Relaxed point defects in LiSrN (Pnma)

Each is one defect in a periodic cell, named by the atoms that it adds and removes. Nearby atoms may have rearranged, and its site needn't be the most stable one. Unless it was free, the lattice is the bulk crystal's, which may come from another functional.

One N vacancy (Li24N23Sr24, net moment 1 μB), relaxed in r2SCAN:
71
Lattice="-9.1237 0 5.7792 -18.2475 0 0 0 -11.2865 0" pbc="T T T"
Sr -15.148 -8.469 0.124
Sr -15.142 -4.703 0.126
Sr -6.017 -4.703 0.122
Sr -15.148 -0.936 0.124
Sr -6.047 -8.352 0.248
Sr -6.047 -1.053 0.248
Li -17.893 -10.346 0.42
Li -8.698 -10.346 0.386
Li -17.931 -6.576 0.457
Li -8.823 -6.565 0.466
Li -17.931 -2.829 0.457
Li -8.823 -2.841 0.466
N -17.498 -8.469 1.328
N -8.378 -8.406 1.339
N -17.482 -4.703 1.32
N -8.358 -4.703 1.314
N -8.378 -0.999 1.339
N -17.498 -0.936 1.328
N -12.913 -8.46 1.529
N -12.913 -0.945 1.529
N -3.794 -8.451 1.6
N -12.911 -4.703 1.556
N -3.809 -4.703 1.572
N -3.794 -0.955 1.6
Li -13.216 -10.346 2.331
Li -4.295 -10.346 2.437
Li -13.333 -6.511 2.392
Li -13.333 -2.895 2.392
Li -4.233 -6.571 2.456
Li -4.233 -2.834 2.456
Sr -10.583 -8.478 2.787
Sr -19.71 -8.438 2.779
Sr -19.699 -4.703 2.758
Sr -10.58 -4.703 2.767
Sr -19.71 -0.968 2.779
Sr -10.583 -0.927 2.787
Sr -16.906 -10.346 2.987
Sr -7.669 -10.346 2.985
Sr -16.803 -6.589 3.023
Sr -7.702 -6.565 3.043
Sr -16.803 -2.817 3.023
Sr -7.702 -2.841 3.043
Li -23.145 -8.454 3.347
Li -13.925 -8.32 3.268
Li -23.167 -4.703 3.326
Li -14.031 -4.703 3.335
Li -13.925 -1.085 3.268
Li -23.145 -0.952 3.347
N -23.601 -10.346 4.202
N -23.59 -6.581 4.202
N -14.446 -6.571 4.17
N -23.59 -2.825 4.202
N -14.446 -2.834 4.17
N -19.033 -10.346 4.443
N -9.836 -10.346 4.494
N -19.022 -6.574 4.466
N -9.903 -6.578 4.485
N -19.022 -2.831 4.466
N -9.903 -2.827 4.485
Li -9.433 -8.459 5.343
Li -18.58 -4.703 5.326
Li -9.472 -4.703 5.348
Li -9.433 -0.947 5.343
Li -18.588 -8.456 5.362
Li -18.588 -0.95 5.362
Sr -21.362 -10.346 5.58
Sr -21.36 -6.577 5.627
Sr -12.238 -6.593 5.648
Sr -21.36 -2.829 5.627
Sr -12.238 -2.813 5.648
Sr -12.099 -10.346 5.772
